Relaxed surfaces of Ni7As6Pb4 (R-3m)

Miller indices refer to the conventional cell with roughly a = 3.6 Å, c = 82.0 Å. A slab's termination, or an adsorbate's site, needn't be the most stable one. Unless it was free, the lattice is the bulk crystal's, which may come from another functional.

A (0001) slab (6 As, 7 Ni and 4 Pb atoms), relaxed in RPBE with the first 14 atoms held:
17
Lattice="3.6586 0 0 -1.8293 3.1684 0 0 0 39.3092" pbc="T T F"
Pb 0 0 6.043
Pb 1.829 1.056 8.716
Pb 0 2.112 11.888
Ni 0 0 13.791
As 1.829 1.056 14.89
Ni 0 0 16.286
As 0 2.112 17.519
Ni 0 0 18.806
As 1.829 1.056 20.095
Ni 0 0 21.369
As 0 2.112 22.642
Ni 0 0 23.931
As 1.829 1.056 25.218
Ni 0 0 26.452
As 0 2.112 27.883
Ni 0 0 28.932
Pb 1.829 1.056 30.853

A (0001) slab with H added as an adsorbate (18 As, 1 H, 21 Ni and 12 Pb atoms), relaxed in RPBE with the first 42 atoms held:
52
Lattice="0 6.3369 0 -5.4879 3.1684 0 0 0 39.3092" pbc="T T F"
Pb 0 0 6.043
Pb -1.829 3.168 6.043
Pb -3.659 6.337 6.043
Pb -1.829 1.056 8.716
Pb -3.659 4.225 8.716
Pb 0 4.225 8.716
Pb -3.659 2.112 11.888
Pb 0 2.112 11.888
Pb -1.829 5.281 11.888
Ni 0 0 13.791
Ni -1.829 3.168 13.791
Ni -3.659 6.337 13.791
As -1.829 1.056 14.89
As -3.659 4.225 14.89
As 0 4.225 14.89
Ni 0 0 16.286
Ni -1.829 3.168 16.286
Ni -3.659 6.337 16.286
As -3.659 2.112 17.519
As 0 2.112 17.519
As -1.829 5.281 17.519
Ni 0 0 18.806
Ni -1.829 3.168 18.806
Ni -3.659 6.337 18.806
As -1.829 1.056 20.095
As -3.659 4.225 20.095
As 0 4.225 20.095
Ni 0 0 21.369
Ni -1.829 3.168 21.369
Ni -3.659 6.337 21.369
As -3.659 2.112 22.642
As 0 2.112 22.642
As -1.829 5.281 22.642
Ni 0 0 23.931
Ni -1.829 3.168 23.931
Ni -3.659 6.337 23.931
As -1.829 1.056 25.218
As -3.659 4.225 25.218
As 0 4.225 25.218
Ni 0 0 26.452
Ni -1.829 3.168 26.452
Ni -3.659 6.337 26.452
As -3.654 2.109 27.87
As 0 2.118 27.87
As -1.834 5.278 27.87
Ni 0 0 28.949
Ni -1.829 3.168 28.914
Ni -3.659 6.337 28.914
H 0 0 30.508
Pb -1.992 1.15 30.832
Pb 0 4.036 30.832
Pb -3.495 4.319 30.832

A (0001) slab with H added as an adsorbate (18 As, 1 H, 21 Ni and 12 Pb atoms), relaxed in RPBE with the first 45 atoms held:
52
Lattice="0 6.3369 0 -5.4879 3.1684 0 0 0 39.3092" pbc="T T F"
Pb -1.829 1.056 5.971
Pb -3.659 4.225 5.971
Pb 0 4.225 5.971
Ni 0 0 7.89
Ni -1.829 3.168 7.89
Ni -3.659 6.337 7.89
As -3.659 2.112 8.961
As 0 2.112 8.961
As -1.829 5.281 8.961
Ni 0 0 10.358
Ni -1.829 3.168 10.358
Ni -3.659 6.337 10.358
As -1.829 1.056 11.591
As -3.659 4.225 11.591
As 0 4.225 11.591
Ni 0 0 12.878
Ni -1.829 3.168 12.878
Ni -3.659 6.337 12.878
As -3.659 2.112 14.167
As 0 2.112 14.167
As -1.829 5.281 14.167
Ni 0 0 15.441
Ni -1.829 3.168 15.441
Ni -3.659 6.337 15.441
As -1.829 1.056 16.714
As -3.659 4.225 16.714
As 0 4.225 16.714
Ni 0 0 18.003
Ni -1.829 3.168 18.003
Ni -3.659 6.337 18.003
As -3.659 2.112 19.29
As 0 2.112 19.29
As -1.829 5.281 19.29
Ni 0 0 20.523
Ni -1.829 3.168 20.523
Ni -3.659 6.337 20.523
As -1.829 1.056 21.92
As -3.659 4.225 21.92
As 0 4.225 21.92
Ni 0 0 23.018
Ni -1.829 3.168 23.018
Ni -3.659 6.337 23.018
Pb -3.659 2.112 24.921
Pb 0 2.112 24.921
Pb -1.829 5.281 24.921
Pb -1.866 1.077 28.04
Pb -3.662 4.19 28.04
Pb -5.46 7.414 28.04
Pb -0.011 0.006 30.78
Pb -1.819 3.172 30.782
Pb -3.656 6.327 30.782
H -3.658 2.112 31.529
